Relaxed structures from a DFT study of these cases:
- a Ge dangling bond (backed by two Ge and one O) with added Cl near the interface of HfO2 on Ge(001)
- a Ge dangling bond (backed by two Ge and one O) near the interface of HfO2 on Ge(001)

They can include metastable forms and reference structures, such as a clean host or a free molecule. Learned potentials proposed many of the starting structures, and made any amorphous part.

A periodic cell (ClGe88H3Hf37O86), relaxed in HSE06:
215
Lattice="11.3521 0 0 0 11.3521 0 -0.0988 -0.4446 27.7928" pbc="T T T"
Cl 1.339 7.75 0.084
Ge 0.357 2.461 0.482
Ge 8.128 5.489 0.51
Ge 5.858 7.947 0.494
Ge 2.67 0.058 0.581
Ge 3.306 5.037 0.632
Ge 5.098 3.249 0.693
Ge 8.838 11.242 0.685
Ge 10.999 8.845 0.915
Ge 7.082 9.78 1.727
Ge 9.699 6.964 1.815
Ge 1.452 4.128 1.926
Ge 4.195 1.374 1.955
Ge 4.193 6.92 1.963
Ge 10.095 1.405 2.078
Ge 6.917 4.114 2.077
Ge 1.333 10.079 2.162
Ge 11.284 5.609 3.2
Ge 5.676 11.234 3.216
Ge 8.414 8.424 3.332
Ge 2.783 8.452 3.314
Ge 2.763 2.706 3.446
Ge 8.494 2.759 3.365
Ge 5.628 5.632 3.488
Ge -0.007 0.041 3.653
Ge 7.077 1.273 4.713
Ge 9.909 4.234 4.746
Ge 1.353 6.996 4.688
Ge 4.247 9.864 4.722
Ge 4.203 4.151 4.81
Ge 7.042 7.066 4.848
Ge 9.857 9.824 4.794
Ge 1.427 1.419 5.002
Ge 5.667 2.716 6.147
Ge 2.769 5.6 6.149
Ge 2.868 -0.093 6.241
Ge 8.458 -0.094 6.191
Ge 8.496 5.636 6.197
Ge 11.314 8.4 6.15
Ge 5.62 8.48 6.223
Ge 11.295 2.851 6.269
Ge 4.287 1.341 7.638
Ge 9.87 1.349 7.602
Ge 7.068 4.166 7.564
Ge 4.174 7.021 7.578
Ge 9.92 7.03 7.633
Ge 1.385 9.814 7.573
Ge 7.065 9.875 7.636
Ge 1.399 4.245 7.651
Ge 11.315 -0.102 8.967
Ge 2.838 2.783 9.006
Ge 8.484 2.792 9.019
Ge 5.615 5.586 8.955
Ge 2.765 8.409 9.024
Ge 8.515 8.48 9.034
Ge 5.679 -0.077 9.064
Ge -0.018 5.633 9.062
Ge 1.391 1.323 10.34
Ge 7.051 7.017 10.333
Ge 7.101 1.364 10.445
Ge 9.95 4.173 10.443
Ge 4.208 9.83 10.391
Ge 4.222 4.216 10.458
Ge 1.347 7.05 10.513
Ge 9.942 9.885 10.501
Ge 8.519 5.68 11.742
Ge 2.785 -0.082 11.754
Ge 0.021 2.684 11.82
Ge 5.661 2.765 11.828
Ge 5.616 8.381 11.762
Ge 8.573 0.031 11.892
Ge 2.729 5.578 11.892
Ge -0.014 8.478 11.996
Ge 7.269 4.099 13.109
Ge 7.042 9.91 13.063
Ge 4.143 1.368 13.164
Ge 4.188 6.979 13.243
Ge 1.312 4.142 13.31
Ge 1.473 9.937 13.348
Ge 10.042 1.346 13.423
Ge 9.88 7.004 13.351
Ge 5.897 5.641 14.294
Ge 5.497 -0.172 14.423
Ge 10.79 5.091 14.533
Ge 8.179 8.362 14.533
Ge 9.091 3.294 14.574
Ge 3.181 8.739 14.626
Ge 2.61 2.546 14.677
O 6.767 7.215 14.684
Ge 0.268 0.091 14.912
O 4.371 10.01 15.209
H 6.319 0.489 15.544
O 1.475 1.349 15.516
O 5.853 5.19 15.998
H 11.236 5.335 15.962
O 3.546 2.857 16.09
O 2.593 8.449 16.22
O 7.993 8.807 16.235
O 8.646 3.015 16.257
O 2.998 5.627 16.337
O 10.894 10.777 16.328
O 8.457 5.926 16.655
Hf 6.578 7.106 16.841
O 0.021 7.888 16.991
O 4.97 8.08 17.153
O 4.326 0.544 17.33
Hf 1.822 6.89 17.408
O 8.092 0.485 17.491
O 5.762 3.019 17.499
Hf 7.468 4.17 17.451
Hf 3.969 4.392 17.526
Hf 4.027 9.813 17.54
O 2.082 10.643 17.512
Hf 2.418 1.294 17.725
O 0.245 5.622 17.896
Hf 6.214 1.099 17.963
Hf 0.251 9.688 18.026
O 2.197 3.319 18.08
Hf 8.172 9.81 18.149
Hf 9.818 6.694 18.164
O 6.108 10.287 18.18
O 5.826 5.622 18.337
Hf 9.726 1.527 18.527
O 7.593 7.7 18.508
O 0.486 1.208 18.569
O 9.85 8.604 18.767
O 8.303 5.239 18.947
O 2.79 5.662 18.869
O 1.861 8.315 18.872
O 9.859 10.876 18.867
O 8.014 2.693 18.951
O 10.431 3.46 18.957
Hf 0.886 4.245 19.259
O 3.962 9.874 19.551
O 2.875 1.119 19.747
O 5.736 0.968 19.855
O 4.234 3.761 19.86
Hf 6.77 6.431 19.911
O 0.63 10.22 20.024
O 7.742 10.198 20.121
O 10.214 6.134 20.154
Hf 9.035 4.011 20.455
O 5.981 8.168 20.498
O 10.057 1.361 20.611
Hf 5.743 10.25 20.568
Hf 0.987 0.845 20.663
Hf 2.427 9.107 20.717
O 1.235 2.868 20.797
Hf 3.384 5.439 20.824
Hf 4.42 2.093 20.888
O 1.227 5.431 20.97
Hf 9.556 10.427 20.977
O 7.822 5.417 21.306
O 3.35 7.363 21.311
O 5.351 5.782 21.444
O 10.428 3.896 21.903
Hf 10.983 6.756 21.899
O 9.549 8.592 21.876
O 8.04 3.018 22.039
O 4.194 9.566 22.011
O 2.038 10.839 21.966
O 0.912 8.321 22.083
O 5.447 0.339 22.226
O 10.938 -0.153 22.338
O 8.383 0.164 22.383
Hf 5.171 7.77 22.361
O 3.202 1.761 22.461
O 5.326 3.128 22.506
O 3.018 4.4 22.506
Hf 0.993 3.889 22.587
O 6.765 9.252 22.7
Hf 9.646 1.85 22.751
Hf 6.744 4.507 22.754
Hf 3.663 -0.101 23.273
O 9.533 6.443 23.307
O 6.79 6.728 23.305
O 0.353 2.042 23.359
Hf 0.645 9.856 23.416
O 0.626 5.717 23.468
Hf 8.388 8.205 23.599
Hf 6.812 -0.207 23.75
Hf 3.828 3.244 23.951
O 4.727 7.589 24.315
O 2.476 9.899 24.266
O 9.512 3.362 24.419
O 10.388 9.016 24.401
O 9.46 0.913 24.642
O 1.824 3.701 24.635
O 5.013 10.47 24.625
O 7.368 4.638 24.678
O 4.893 4.777 24.678
O 6.898 1.563 24.837
O 3.08 1.428 24.899
O 8.033 9.882 24.863
Hf 9.331 5.379 24.993
O 0.368 -0.2 25.135
Hf 1.102 1.704 25.2
Hf 6.111 6.338 25.245
O 2.281 7.474 25.343
Hf 1.432 5.72 25.391
O 8.129 7.035 25.426
Hf 3.689 8.878 25.515
Hf 9.804 10.533 25.591
Hf 8.451 2.298 25.735
O 10.958 5.669 26.067
O 11.08 2.371 26.644
O 5.206 7.807 26.668
O 2.677 4.909 26.825
O 8.622 0.446 27.021
O 8.598 4.077 26.961
H 5.494 2.405 27.084
O 3.289 9.924 27.22
O 1.542 0.896 27.608
O 6.702 6.068 27.604
O 9.977 9.62 27.623
